Relaxed structures from a DFT study of an adlayer of CO on Pt(111)

They can include metastable forms and reference structures, such as a clean host or a free molecule. Learned potentials proposed many of the starting structures, and made any amorphous part.

A slab (COPt76), relaxed in rev-vdW-DF2 with the first 38 atoms held:
78
Lattice="12.1874 0 0 -6.0937 10.5546 0 0 0 25" pbc="T T F"
Pt 0 0 6
Pt 4.811 0.555 6
Pt 9.622 1.111 6
Pt 2.245 1.667 6
Pt 7.056 2.222 6
Pt -0.321 2.777 6
Pt 4.49 3.333 6
Pt 9.301 3.889 6
Pt 1.924 4.444 6
Pt 6.735 5 6
Pt -0.641 5.555 6
Pt 4.169 6.111 6
Pt -3.207 6.666 6
Pt 1.604 7.222 6
Pt 6.414 7.777 6
Pt -0.962 8.333 6
Pt 3.849 8.888 6
Pt -3.528 9.444 6
Pt 1.283 9.999 6
Pt 3.207 0.37 8.283
Pt 8.018 0.926 8.283
Pt 0.641 1.481 8.283
Pt 5.452 2.037 8.283
Pt 10.263 2.592 8.283
Pt 2.886 3.148 8.283
Pt 7.697 3.703 8.283
Pt 0.321 4.259 8.283
Pt 5.132 4.814 8.283
Pt -2.245 5.37 8.283
Pt 2.566 5.925 8.283
Pt 7.377 6.481 8.283
Pt 0 7.036 8.283
Pt 4.811 7.592 8.283
Pt -2.566 8.147 8.283
Pt 2.245 8.703 8.283
Pt -5.132 9.258 8.283
Pt -0.321 9.814 8.283
Pt 4.49 10.369 8.283
Pt 1.605 0.182 10.539
Pt 6.417 0.743 10.534
Pt 11.226 1.294 10.538
Pt 3.857 1.85 10.534
Pt 8.662 2.405 10.541
Pt 1.286 2.961 10.538
Pt -1.285 4.075 10.533
Pt 3.533 4.626 10.542
Pt 0.966 5.738 10.539
Pt -1.604 6.844 10.534
Pt 3.217 7.402 10.534
Pt -4.168 7.959 10.542
Pt 0.645 8.515 10.534
Pt 5.454 9.065 10.533
Pt -1.922 9.625 10.541
Pt 2.889 10.181 10.54
Pt 6.107 3.536 10.586
Pt 8.319 5.18 10.59
Pt 5.791 6.274 10.59
Pt 0.005 0.018 12.833
Pt 4.816 0.556 12.834
Pt 9.633 1.11 12.835
Pt 2.244 1.669 12.831
Pt 7.071 2.178 12.826
Pt -0.303 2.779 12.832
Pt 4.463 3.309 12.825
Pt 9.352 3.874 12.827
Pt 1.925 4.451 12.835
Pt -0.627 5.559 12.835
Pt 4.133 6.135 12.829
Pt -3.164 6.701 12.825
Pt 1.602 7.234 12.833
Pt 6.416 7.833 12.828
Pt -0.943 8.34 12.832
Pt 3.855 8.897 12.835
Pt -3.517 9.455 12.835
Pt 1.291 9.991 12.834
Pt 6.742 5.007 13.007
C 6.728 4.978 14.851
O 6.718 4.962 15.999

A slab (COPt76), relaxed in rev-vdW-DF2 with the first 38 atoms held:
78
Lattice="12.1874 0 0 -6.0937 10.5546 0 0 0 25" pbc="T T F"
Pt 0 0 6
Pt 4.811 0.555 6
Pt 9.622 1.111 6
Pt 2.245 1.667 6
Pt 7.056 2.222 6
Pt -0.321 2.777 6
Pt 4.49 3.333 6
Pt 9.301 3.889 6
Pt 1.924 4.444 6
Pt 6.735 5 6
Pt -0.641 5.555 6
Pt 4.169 6.111 6
Pt -3.207 6.666 6
Pt 1.604 7.222 6
Pt 6.414 7.777 6
Pt -0.962 8.333 6
Pt 3.849 8.888 6
Pt -3.528 9.444 6
Pt 1.283 9.999 6
Pt 3.207 0.37 8.283
Pt 8.018 0.926 8.283
Pt 0.641 1.481 8.283
Pt 5.452 2.037 8.283
Pt 10.263 2.592 8.283
Pt 2.886 3.148 8.283
Pt 7.697 3.703 8.283
Pt 0.321 4.259 8.283
Pt 5.132 4.814 8.283
Pt -2.245 5.37 8.283
Pt 2.566 5.925 8.283
Pt 7.377 6.481 8.283
Pt 0 7.036 8.283
Pt 4.811 7.592 8.283
Pt -2.566 8.147 8.283
Pt 2.245 8.703 8.283
Pt -5.132 9.258 8.283
Pt -0.321 9.814 8.283
Pt 4.49 10.369 8.283
Pt 1.61 0.184 10.537
Pt 11.229 1.294 10.536
Pt 3.856 1.853 10.54
Pt 1.276 2.962 10.537
Pt 3.528 4.624 10.537
Pt 0.949 5.732 10.538
Pt 5.776 6.289 10.533
Pt -1.605 6.851 10.541
Pt 3.205 7.401 10.536
Pt -4.165 7.958 10.538
Pt 0.642 8.523 10.537
Pt 5.455 9.068 10.54
Pt -1.911 9.638 10.541
Pt 2.889 10.181 10.537
Pt 6.436 0.77 10.578
Pt 8.662 2.409 10.568
Pt 6.106 3.51 10.565
Pt -1.314 4.066 10.579
Pt 8.344 5.172 10.564
Pt 0.024 0 12.832
Pt 4.827 0.568 12.838
Pt 9.67 1.061 12.819
Pt 2.261 1.672 12.831
Pt -0.297 2.775 12.835
Pt 4.476 3.347 12.834
Pt 1.92 4.454 12.832
Pt 6.697 5.064 12.831
Pt -0.643 5.558 12.839
Pt 4.159 6.121 12.834
Pt -3.202 6.696 12.833
Pt 1.606 7.216 12.828
Pt 6.422 7.795 12.835
Pt -0.956 8.338 12.832
Pt 3.856 8.878 12.834
Pt -3.516 9.461 12.83
Pt 1.292 9.983 12.832
Pt 7.06 2.207 12.98
Pt 9.326 3.895 12.978
C 8.097 3.183 14.41
O 8.058 3.233 15.583

A slab (COPt76), relaxed in rev-vdW-DF2 with the first 38 atoms held:
78
Lattice="12.1874 0 0 -6.0937 10.5546 0 0 0 25" pbc="T T F"
Pt 0 0 6
Pt 4.811 0.555 6
Pt 9.622 1.111 6
Pt 2.245 1.667 6
Pt 7.056 2.222 6
Pt -0.321 2.777 6
Pt 4.49 3.333 6
Pt 9.301 3.889 6
Pt 1.924 4.444 6
Pt 6.735 5 6
Pt -0.641 5.555 6
Pt 4.169 6.111 6
Pt -3.207 6.666 6
Pt 1.604 7.222 6
Pt 6.414 7.777 6
Pt -0.962 8.333 6
Pt 3.849 8.888 6
Pt -3.528 9.444 6
Pt 1.283 9.999 6
Pt 3.207 0.37 8.283
Pt 8.018 0.926 8.283
Pt 0.641 1.481 8.283
Pt 5.452 2.037 8.283
Pt 10.263 2.592 8.283
Pt 2.886 3.148 8.283
Pt 7.697 3.703 8.283
Pt 0.321 4.259 8.283
Pt 5.132 4.814 8.283
Pt -2.245 5.37 8.283
Pt 2.566 5.925 8.283
Pt 7.377 6.481 8.283
Pt 0 7.036 8.283
Pt 4.811 7.592 8.283
Pt -2.566 8.147 8.283
Pt 2.245 8.703 8.283
Pt -5.132 9.258 8.283
Pt -0.321 9.814 8.283
Pt 4.49 10.369 8.283
Pt 1.603 0.181 10.537
Pt 6.418 0.741 10.539
Pt 3.839 1.851 10.539
Pt 6.094 3.513 10.538
Pt 3.52 4.626 10.536
Pt 0.963 5.742 10.538
Pt 5.782 6.286 10.536
Pt -1.599 6.846 10.539
Pt 3.213 7.413 10.537
Pt -4.162 7.947 10.54
Pt 0.652 8.526 10.54
Pt 5.459 9.068 10.538
Pt -1.923 9.626 10.536
Pt 11.225 1.3 10.571
Pt 8.67 2.405 10.57
Pt 1.257 2.958 10.561
Pt -1.283 4.064 10.571
Pt 8.357 5.158 10.56
Pt 2.903 10.208 10.562
Pt 4.809 0.558 12.83
Pt 2.25 1.669 12.835
Pt 7.017 2.226 12.83
Pt 4.484 3.345 12.829
Pt 1.933 4.454 12.834
Pt 6.737 5.005 12.835
Pt -0.615 5.606 12.829
Pt 4.178 6.116 12.826
Pt -3.197 6.671 12.837
Pt 1.621 7.236 12.831
Pt 6.426 7.769 12.833
Pt -0.956 8.352 12.83
Pt 3.862 8.891 12.833
Pt -3.512 9.446 12.831
Pt 1.292 10.012 12.836
Pt -6.058 10.519 12.829
Pt 9.617 1.084 12.945
Pt -0.278 2.79 12.945
Pt 9.286 3.926 12.944
C 10.27 2.599 14.252
O 10.269 2.6 15.439

A slab (COPt76), relaxed in rev-vdW-DF2 with the first 38 atoms held:
78
Lattice="12.1874 0 0 -6.0937 10.5546 0 0 0 25" pbc="T T F"
Pt 0 0 6
Pt 4.811 0.555 6
Pt 9.622 1.111 6
Pt 2.245 1.667 6
Pt 7.056 2.222 6
Pt -0.321 2.777 6
Pt 4.49 3.333 6
Pt 9.301 3.889 6
Pt 1.924 4.444 6
Pt 6.735 5 6
Pt -0.641 5.555 6
Pt 4.169 6.111 6
Pt -3.207 6.666 6
Pt 1.604 7.222 6
Pt 6.414 7.777 6
Pt -0.962 8.333 6
Pt 3.849 8.888 6
Pt -3.528 9.444 6
Pt 1.283 9.999 6
Pt 3.207 0.37 8.283
Pt 8.018 0.926 8.283
Pt 0.641 1.481 8.283
Pt 5.452 2.037 8.283
Pt 10.263 2.592 8.283
Pt 2.886 3.148 8.283
Pt 7.697 3.703 8.283
Pt 0.321 4.259 8.283
Pt 5.132 4.814 8.283
Pt -2.245 5.37 8.283
Pt 2.566 5.925 8.283
Pt 7.377 6.481 8.283
Pt 0 7.036 8.283
Pt 4.811 7.592 8.283
Pt -2.566 8.147 8.283
Pt 2.245 8.703 8.283
Pt -5.132 9.258 8.283
Pt -0.321 9.814 8.283
Pt 4.49 10.369 8.283
Pt 1.603 0.179 10.539
Pt 6.418 0.736 10.533
Pt 11.225 1.291 10.541
Pt 3.851 1.854 10.539
Pt 8.662 2.401 10.539
Pt 1.286 2.962 10.534
Pt 6.094 3.519 10.54
Pt -1.277 4.074 10.54
Pt 8.337 5.183 10.539
Pt -1.598 6.849 10.54
Pt -4.168 7.96 10.534
Pt -1.916 9.625 10.538
Pt 3.535 4.642 10.559
Pt 0.974 5.75 10.559
Pt 5.762 6.295 10.559
Pt 3.211 7.405 10.571
Pt 0.656 8.505 10.559
Pt 5.441 9.065 10.558
Pt 2.895 10.168 10.558
Pt 0.01 0.006 12.835
Pt 4.81 0.563 12.835
Pt 9.624 1.126 12.836
Pt 2.257 1.662 12.831
Pt 7.06 2.24 12.833
Pt -0.32 2.778 12.832
Pt 4.498 3.337 12.837
Pt 9.309 3.897 12.831
Pt 1.916 4.41 12.823
Pt 6.749 5.005 12.837
Pt -0.638 5.559 12.836
Pt -3.189 6.669 12.833
Pt 6.467 7.787 12.825
Pt -0.957 8.343 12.837
Pt -3.513 9.456 12.833
Pt 1.263 10.044 12.825
Pt 4.195 6.094 12.942
Pt 1.585 7.224 12.938
Pt 3.867 8.925 12.94
C 3.219 7.418 14.256
O 3.217 7.418 15.443

A slab (C3O3Pt76), relaxed in rev-vdW-DF2 with the first 38 atoms held:
82
Lattice="12.1874 0 0 -6.0937 10.5546 0 0 0 25" pbc="T T F"
Pt 0 0 6
Pt 4.811 0.555 6
Pt 9.622 1.111 6
Pt 2.245 1.667 6
Pt 7.056 2.222 6
Pt -0.321 2.777 6
Pt 4.49 3.333 6
Pt 9.301 3.889 6
Pt 1.924 4.444 6
Pt 6.735 5 6
Pt -0.641 5.555 6
Pt 4.169 6.111 6
Pt -3.207 6.666 6
Pt 1.604 7.222 6
Pt 6.414 7.777 6
Pt -0.962 8.333 6
Pt 3.849 8.888 6
Pt -3.528 9.444 6
Pt 1.283 9.999 6
Pt 3.207 0.37 8.283
Pt 8.018 0.926 8.283
Pt 0.641 1.481 8.283
Pt 5.452 2.037 8.283
Pt 10.263 2.592 8.283
Pt 2.886 3.148 8.283
Pt 7.697 3.703 8.283
Pt 0.321 4.259 8.283
Pt 5.132 4.814 8.283
Pt -2.245 5.37 8.283
Pt 2.566 5.925 8.283
Pt 7.377 6.481 8.283
Pt 0 7.036 8.283
Pt 4.811 7.592 8.283
Pt -2.566 8.147 8.283
Pt 2.245 8.703 8.283
Pt -5.132 9.258 8.283
Pt -0.321 9.814 8.283
Pt 4.49 10.369 8.283
Pt 1.611 0.177 10.532
Pt 11.219 1.284 10.524
Pt 1.286 2.954 10.52
Pt -1.288 4.07 10.523
Pt 3.527 4.616 10.523
Pt 0.961 5.743 10.523
Pt -1.601 6.858 10.523
Pt 3.212 7.399 10.53
Pt -4.163 7.954 10.527
Pt 5.456 9.055 10.524
Pt 3.878 1.825 10.571
Pt 8.638 2.394 10.557
Pt 6.098 3.499 10.559
Pt 8.325 5.17 10.558
Pt 5.789 6.255 10.569
Pt 0.655 8.548 10.583
Pt -1.9 9.652 10.583
Pt 2.863 10.183 10.571
Pt 6.421 0.734 10.703
Pt 9.683 1.123 12.816
Pt 2.185 1.686 12.815
Pt -0.311 2.778 12.825
Pt 4.422 3.375 12.807
Pt 9.381 3.897 12.82
Pt 1.909 4.442 12.825
Pt -0.63 5.549 12.826
Pt 4.155 6.122 12.828
Pt -3.202 6.662 12.824
Pt 1.607 7.172 12.818
Pt 6.416 7.763 12.83
Pt -0.976 8.271 12.818
Pt 3.905 8.864 12.812
Pt -3.566 9.405 12.815
Pt -6.083 10.546 12.823
Pt 4.762 0.564 13.024
Pt 7.077 2.28 12.973
Pt 6.723 5.037 12.99
Pt 1.329 9.992 13.026
C 7.015 3.664 14.434
C 4.533 0.598 14.855
C 1.525 9.835 14.855
O 7.05 3.657 15.609
O 4.421 0.629 15.998
O 1.627 9.764 15.997

A slab (C3O3Pt76), relaxed in rev-vdW-DF2 with the first 38 atoms held:
82
Lattice="12.1874 0 0 -6.0937 10.5546 0 0 0 25" pbc="T T F"
Pt 0 0 6
Pt 4.811 0.555 6
Pt 9.622 1.111 6
Pt 2.245 1.667 6
Pt 7.056 2.222 6
Pt -0.321 2.777 6
Pt 4.49 3.333 6
Pt 9.301 3.889 6
Pt 1.924 4.444 6
Pt 6.735 5 6
Pt -0.641 5.555 6
Pt 4.169 6.111 6
Pt -3.207 6.666 6
Pt 1.604 7.222 6
Pt 6.414 7.777 6
Pt -0.962 8.333 6
Pt 3.849 8.888 6
Pt -3.528 9.444 6
Pt 1.283 9.999 6
Pt 3.207 0.37 8.283
Pt 8.018 0.926 8.283
Pt 0.641 1.481 8.283
Pt 5.452 2.037 8.283
Pt 10.263 2.592 8.283
Pt 2.886 3.148 8.283
Pt 7.697 3.703 8.283
Pt 0.321 4.259 8.283
Pt 5.132 4.814 8.283
Pt -2.245 5.37 8.283
Pt 2.566 5.925 8.283
Pt 7.377 6.481 8.283
Pt 0 7.036 8.283
Pt 4.811 7.592 8.283
Pt -2.566 8.147 8.283
Pt 2.245 8.703 8.283
Pt -5.132 9.258 8.283
Pt -0.321 9.814 8.283
Pt 4.49 10.369 8.283
Pt 1.609 0.18 10.535
Pt 11.221 1.286 10.525
Pt 8.653 2.398 10.529
Pt 1.287 2.955 10.521
Pt -1.288 4.074 10.524
Pt 3.525 4.617 10.527
Pt 0.96 5.739 10.527
Pt -1.602 6.853 10.52
Pt 3.21 7.4 10.53
Pt -4.165 7.96 10.528
Pt 5.448 9.064 10.518
Pt 6.404 0.71 10.642
Pt 3.878 1.829 10.565
Pt 6.102 3.526 10.573
Pt 8.313 5.176 10.581
Pt 5.785 6.268 10.583
Pt 0.655 8.534 10.583
Pt -1.911 9.645 10.588
Pt 2.859 10.182 10.57
Pt 0.001 0.008 12.829
Pt 9.665 1.13 12.816
Pt 2.186 1.691 12.817
Pt 7.092 2.238 12.807
Pt -0.314 2.777 12.825
Pt 4.446 3.361 12.809
Pt 9.354 3.872 12.82
Pt 1.91 4.434 12.831
Pt -0.642 5.535 12.832
Pt 4.128 6.125 12.825
Pt -3.184 6.678 12.816
Pt 1.597 7.162 12.825
Pt 6.41 7.814 12.819
Pt -0.972 8.267 12.821
Pt 3.901 8.867 12.817
Pt -3.562 9.416 12.824
Pt 4.764 0.568 13.009
Pt 6.737 5.018 13.008
Pt 1.328 9.963 13.01
C 4.57 0.647 14.841
C 1.51 9.862 14.843
C 6.739 4.998 14.852
O 4.465 0.701 15.985
O 6.74 4.992 16
O 1.613 9.811 15.987

A slab (C3O3Pt76), relaxed in rev-vdW-DF2 with the first 38 atoms held:
82
Lattice="12.1874 0 0 -6.0937 10.5546 0 0 0 25" pbc="T T F"
Pt 0 0 6
Pt 4.811 0.555 6
Pt 9.622 1.111 6
Pt 2.245 1.667 6
Pt 7.056 2.222 6
Pt -0.321 2.777 6
Pt 4.49 3.333 6
Pt 9.301 3.889 6
Pt 1.924 4.444 6
Pt 6.735 5 6
Pt -0.641 5.555 6
Pt 4.169 6.111 6
Pt -3.207 6.666 6
Pt 1.604 7.222 6
Pt 6.414 7.777 6
Pt -0.962 8.333 6
Pt 3.849 8.888 6
Pt -3.528 9.444 6
Pt 1.283 9.999 6
Pt 3.207 0.37 8.283
Pt 8.018 0.926 8.283
Pt 0.641 1.481 8.283
Pt 5.452 2.037 8.283
Pt 10.263 2.592 8.283
Pt 2.886 3.148 8.283
Pt 7.697 3.703 8.283
Pt 0.321 4.259 8.283
Pt 5.132 4.814 8.283
Pt -2.245 5.37 8.283
Pt 2.566 5.925 8.283
Pt 7.377 6.481 8.283
Pt 0 7.036 8.283
Pt 4.811 7.592 8.283
Pt -2.566 8.147 8.283
Pt 2.245 8.703 8.283
Pt -5.132 9.258 8.283
Pt -0.321 9.814 8.283
Pt 4.49 10.369 8.283
Pt 6.417 0.741 10.527
Pt 6.093 3.506 10.523
Pt 8.333 5.176 10.518
Pt -1.601 6.842 10.528
Pt -4.182 7.954 10.524
Pt 0.654 8.521 10.527
Pt 5.456 9.071 10.525
Pt -1.926 9.626 10.528
Pt 1.614 0.214 10.576
Pt 11.241 1.306 10.565
Pt 3.817 1.851 10.578
Pt 8.68 2.398 10.556
Pt -1.261 4.059 10.553
Pt 3.514 4.622 10.561
Pt 0.969 5.721 10.553
Pt 5.734 6.28 10.569
Pt 3.208 7.397 10.553
Pt 2.912 10.212 10.568
Pt 1.285 2.963 10.667
Pt 4.863 0.523 12.815
Pt 7.066 2.221 12.828
Pt 4.558 3.306 12.805
Pt 9.271 3.947 12.819
Pt 6.751 4.996 12.829
Pt -0.658 5.589 12.828
Pt -3.213 6.663 12.826
Pt 1.561 7.284 12.821
Pt 6.411 7.752 12.83
Pt -0.969 8.341 12.823
Pt 3.844 8.881 12.824
Pt -3.508 9.382 12.81
Pt 1.305 10.012 12.831
Pt 6.106 10.47 12.804
Pt 9.619 1.099 12.979
Pt 2.258 1.65 13.024
Pt -0.343 2.8 12.977
Pt 1.915 4.48 12.975
Pt 4.196 6.108 12.977
C 10.673 2.029 14.427
C 2.987 5.391 14.423
C 2.305 1.567 14.869
O 10.655 2.045 15.601
O 2.968 5.418 15.597
O 2.32 1.534 16.016

A slab (C3O3Pt76), relaxed in rev-vdW-DF2 with the first 38 atoms held:
82
Lattice="12.1874 0 0 -6.0937 10.5546 0 0 0 25" pbc="T T F"
Pt 0 0 6
Pt 4.811 0.555 6
Pt 9.622 1.111 6
Pt 2.245 1.667 6
Pt 7.056 2.222 6
Pt -0.321 2.777 6
Pt 4.49 3.333 6
Pt 9.301 3.889 6
Pt 1.924 4.444 6
Pt 6.735 5 6
Pt -0.641 5.555 6
Pt 4.169 6.111 6
Pt -3.207 6.666 6
Pt 1.604 7.222 6
Pt 6.414 7.777 6
Pt -0.962 8.333 6
Pt 3.849 8.888 6
Pt -3.528 9.444 6
Pt 1.283 9.999 6
Pt 3.207 0.37 8.283
Pt 8.018 0.926 8.283
Pt 0.641 1.481 8.283
Pt 5.452 2.037 8.283
Pt 10.263 2.592 8.283
Pt 2.886 3.148 8.283
Pt 7.697 3.703 8.283
Pt 0.321 4.259 8.283
Pt 5.132 4.814 8.283
Pt -2.245 5.37 8.283
Pt 2.566 5.925 8.283
Pt 7.377 6.481 8.283
Pt 0 7.036 8.283
Pt 4.811 7.592 8.283
Pt -2.566 8.147 8.283
Pt 2.245 8.703 8.283
Pt -5.132 9.258 8.283
Pt -0.321 9.814 8.283
Pt 4.49 10.369 8.283
Pt 6.419 0.74 10.524
Pt 6.096 3.506 10.53
Pt 0.964 5.73 10.523
Pt -1.606 6.847 10.53
Pt -4.167 7.951 10.522
Pt 0.642 8.518 10.528
Pt 5.453 9.06 10.55
Pt -1.928 9.635 10.526
Pt 1.61 0.206 10.576
Pt 11.231 1.296 10.559
Pt 3.813 1.868 10.579
Pt 8.675 2.396 10.554
Pt 1.272 2.944 10.623
Pt -1.274 4.059 10.552
Pt 3.539 4.657 10.569
Pt 8.364 5.146 10.567
Pt 5.78 6.28 10.556
Pt 3.22 7.399 10.559
Pt 2.911 10.149 10.562
Pt 4.836 0.543 12.812
Pt 9.592 1.043 12.827
Pt 7.05 2.209 12.829
Pt 4.535 3.366 12.821
Pt 1.929 4.491 12.82
Pt 6.774 4.979 12.838
Pt -0.63 5.613 12.81
Pt -3.195 6.66 12.834
Pt 1.556 7.233 12.809
Pt 6.487 7.762 12.827
Pt -0.969 8.353 12.825
Pt -3.506 9.41 12.816
Pt 1.268 10.003 12.829
Pt 6.085 10.512 12.809
Pt 2.25 1.68 13.013
Pt -0.345 2.797 12.958
Pt 9.291 3.903 12.979
Pt 4.186 6.092 12.984
Pt 3.831 8.88 12.979
C -1.675 3.191 14.42
C 4.164 7.509 14.418
C 2.263 1.642 14.86
O -1.692 3.127 15.593
O 4.227 7.518 15.591
O 2.266 1.627 16.008

A slab (C6O6Pt76), relaxed in rev-vdW-DF2 with the first 38 atoms held:
88
Lattice="12.1874 0 0 -6.0937 10.5546 0 0 0 25" pbc="T T F"
Pt 0 0 6
Pt 4.811 0.555 6
Pt 9.622 1.111 6
Pt 2.245 1.667 6
Pt 7.056 2.222 6
Pt -0.321 2.777 6
Pt 4.49 3.333 6
Pt 9.301 3.889 6
Pt 1.924 4.444 6
Pt 6.735 5 6
Pt -0.641 5.555 6
Pt 4.169 6.111 6
Pt -3.207 6.666 6
Pt 1.604 7.222 6
Pt 6.414 7.777 6
Pt -0.962 8.333 6
Pt 3.849 8.888 6
Pt -3.528 9.444 6
Pt 1.283 9.999 6
Pt 3.207 0.37 8.283
Pt 8.018 0.926 8.283
Pt 0.641 1.481 8.283
Pt 5.452 2.037 8.283
Pt 10.263 2.592 8.283
Pt 2.886 3.148 8.283
Pt 7.697 3.703 8.283
Pt 0.321 4.259 8.283
Pt 5.132 4.814 8.283
Pt -2.245 5.37 8.283
Pt 2.566 5.925 8.283
Pt 7.377 6.481 8.283
Pt 0 7.036 8.283
Pt 4.811 7.592 8.283
Pt -2.566 8.147 8.283
Pt 2.245 8.703 8.283
Pt -5.132 9.258 8.283
Pt -0.321 9.814 8.283
Pt 4.49 10.369 8.283
Pt 6.402 0.731 10.51
Pt 11.24 1.3 10.538
Pt 8.672 2.378 10.538
Pt 6.091 3.512 10.51
Pt -1.263 4.057 10.537
Pt 3.524 4.639 10.544
Pt 8.336 5.172 10.503
Pt 0.977 5.719 10.534
Pt -4.195 7.957 10.538
Pt 1.628 0.194 10.568
Pt 3.816 1.844 10.564
Pt 5.747 6.314 10.612
Pt -1.595 6.864 10.562
Pt 3.217 7.429 10.585
Pt 0.615 8.521 10.554
Pt 5.441 9.055 10.582
Pt -1.947 9.591 10.618
Pt 2.923 10.182 10.596
Pt 1.29 2.957 10.654
Pt 4.845 0.562 12.812
Pt 7.062 2.21 12.817
Pt 4.561 3.301 12.797
Pt 9.268 3.913 12.807
Pt 6.748 4.952 12.818
Pt -0.655 5.526 12.804
Pt -3.209 6.58 12.797
Pt 1.567 7.232 12.774
Pt 1.289 10.049 12.801
Pt 6.094 10.551 12.751
Pt -3.543 9.388 12.945
Pt 9.611 1.146 12.967
Pt 2.273 1.677 13.019
Pt -0.334 2.791 12.97
Pt 1.912 4.467 12.965
Pt 4.203 6.046 12.968
Pt 6.433 7.703 12.982
Pt -0.968 8.332 13.008
Pt 3.831 8.877 13.01
C 10.69 2.032 14.428
C 2.989 5.347 14.423
C -4.707 8.642 14.417
C 2.331 1.603 14.865
C -0.905 8.29 14.854
C 3.82 8.876 14.858
O 10.679 2.025 15.603
O 2.962 5.384 15.598
O -4.718 8.704 15.593
O 2.351 1.571 16.012
O -0.88 8.275 16.001
O 3.814 8.879 16.006

A slab (C6O6Pt76), relaxed in rev-vdW-DF2 with the first 38 atoms held:
88
Lattice="12.1874 0 0 -6.0937 10.5546 0 0 0 25" pbc="T T F"
Pt 0 0 6
Pt 4.811 0.555 6
Pt 9.622 1.111 6
Pt 2.245 1.667 6
Pt 7.056 2.222 6
Pt -0.321 2.777 6
Pt 4.49 3.333 6
Pt 9.301 3.889 6
Pt 1.924 4.444 6
Pt 6.735 5 6
Pt -0.641 5.555 6
Pt 4.169 6.111 6
Pt -3.207 6.666 6
Pt 1.604 7.222 6
Pt 6.414 7.777 6
Pt -0.962 8.333 6
Pt 3.849 8.888 6
Pt -3.528 9.444 6
Pt 1.283 9.999 6
Pt 3.207 0.37 8.283
Pt 8.018 0.926 8.283
Pt 0.641 1.481 8.283
Pt 5.452 2.037 8.283
Pt 10.263 2.592 8.283
Pt 2.886 3.148 8.283
Pt 7.697 3.703 8.283
Pt 0.321 4.259 8.283
Pt 5.132 4.814 8.283
Pt -2.245 5.37 8.283
Pt 2.566 5.925 8.283
Pt 7.377 6.481 8.283
Pt 0 7.036 8.283
Pt 4.811 7.592 8.283
Pt -2.566 8.147 8.283
Pt 2.245 8.703 8.283
Pt -5.132 9.258 8.283
Pt -0.321 9.814 8.283
Pt 4.49 10.369 8.283
Pt 6.421 0.737 10.507
Pt 11.237 1.309 10.547
Pt 8.68 2.38 10.534
Pt 3.506 4.63 10.541
Pt -4.177 7.951 10.506
Pt 0.658 8.518 10.512
Pt -1.924 9.613 10.515
Pt 1.614 0.208 10.559
Pt 3.818 1.847 10.553
Pt 6.102 3.523 10.557
Pt -1.256 4.078 10.583
Pt 8.307 5.171 10.551
Pt 0.953 5.716 10.584
Pt 5.754 6.253 10.617
Pt -1.584 6.814 10.558
Pt 3.232 7.415 10.576
Pt 5.442 9.055 10.554
Pt 2.934 10.182 10.611
Pt 1.283 2.959 10.662
Pt 4.855 0.518 12.806
Pt 7.061 2.163 12.812
Pt 4.535 3.252 12.781
Pt 9.275 3.893 12.778
Pt -3.2 6.684 12.797
Pt 1.573 7.274 12.783
Pt 6.452 7.771 12.815
Pt -0.955 8.367 12.804
Pt -3.492 9.376 12.81
Pt 1.273 10.005 12.819
Pt -6.041 10.489 12.781
Pt 4.167 6.07 12.949
Pt 9.611 1.121 12.967
Pt 2.276 1.616 13.026
Pt -0.313 2.727 12.963
Pt 1.95 4.426 12.963
Pt 6.745 4.984 13.01
Pt -0.649 5.561 12.999
Pt 3.86 8.887 13.011
C 10.68 2.016 14.42
C 2.999 5.333 14.415
C -0.686 5.588 14.846
C 2.332 1.524 14.868
C 6.792 4.934 14.855
C 3.909 8.845 14.857
O 10.656 2.043 15.597
O 2.988 5.374 15.592
O 2.353 1.484 16.016
O 6.811 4.913 16.003
O -0.706 5.598 15.993
O 3.933 8.821 16.004

A slab (C6O6Pt76), relaxed in rev-vdW-DF2 with the first 38 atoms held:
88
Lattice="12.1874 0 0 -6.0937 10.5546 0 0 0 25" pbc="T T F"
Pt 0 0 6
Pt 4.811 0.555 6
Pt 9.622 1.111 6
Pt 2.245 1.667 6
Pt 7.056 2.222 6
Pt -0.321 2.777 6
Pt 4.49 3.333 6
Pt 9.301 3.889 6
Pt 1.924 4.444 6
Pt 6.735 5 6
Pt -0.641 5.555 6
Pt 4.169 6.111 6
Pt -3.207 6.666 6
Pt 1.604 7.222 6
Pt 6.414 7.777 6
Pt -0.962 8.333 6
Pt 3.849 8.888 6
Pt -3.528 9.444 6
Pt 1.283 9.999 6
Pt 3.207 0.37 8.283
Pt 8.018 0.926 8.283
Pt 0.641 1.481 8.283
Pt 5.452 2.037 8.283
Pt 10.263 2.592 8.283
Pt 2.886 3.148 8.283
Pt 7.697 3.703 8.283
Pt 0.321 4.259 8.283
Pt 5.132 4.814 8.283
Pt -2.245 5.37 8.283
Pt 2.566 5.925 8.283
Pt 7.377 6.481 8.283
Pt 0 7.036 8.283
Pt 4.811 7.592 8.283
Pt -2.566 8.147 8.283
Pt 2.245 8.703 8.283
Pt -5.132 9.258 8.283
Pt -0.321 9.814 8.283
Pt 4.49 10.369 8.283
Pt 6.404 0.731 10.505
Pt 11.238 1.301 10.539
Pt 8.671 2.378 10.537
Pt -1.263 4.057 10.535
Pt 3.528 4.638 10.546
Pt 0.983 5.722 10.537
Pt -1.604 6.834 10.511
Pt -4.188 7.961 10.538
Pt 0.646 8.517 10.511
Pt 1.617 0.201 10.576
Pt 3.82 1.849 10.557
Pt 6.104 3.535 10.555
Pt 8.307 5.173 10.555
Pt 3.234 7.421 10.589
Pt 5.444 9.044 10.575
Pt -1.963 9.611 10.562
Pt 2.927 10.18 10.606
Pt 1.291 2.96 10.655
Pt 5.772 6.288 10.661
Pt 4.842 0.509 12.813
Pt 7.062 2.157 12.803
Pt 4.534 3.262 12.777
Pt 9.316 3.911 12.79
Pt -0.639 5.57 12.819
Pt -3.134 6.631 12.798
Pt 1.542 7.251 12.803
Pt -0.944 8.323 12.819
Pt 1.258 10.002 12.815
Pt -6.088 10.551 12.751
Pt 9.612 1.138 12.956
Pt 2.263 1.662 13.024
Pt -0.323 2.802 12.974
Pt 1.906 4.468 12.97
Pt 6.756 4.969 13.019
Pt 4.162 6.069 12.953
Pt 6.457 7.762 12.966
Pt 3.827 8.884 13.011
Pt -3.474 9.388 12.961
C 10.674 2.05 14.417
C 2.99 5.34 14.425
C -4.654 8.645 14.418
C 2.332 1.607 14.87
C 6.802 4.872 14.863
C 3.846 8.876 14.859
O 10.649 2.049 15.592
O 2.992 5.358 15.601
O -4.676 8.683 15.594
O 2.358 1.588 16.016
O 6.816 4.832 16.01
O 3.859 8.874 16.006
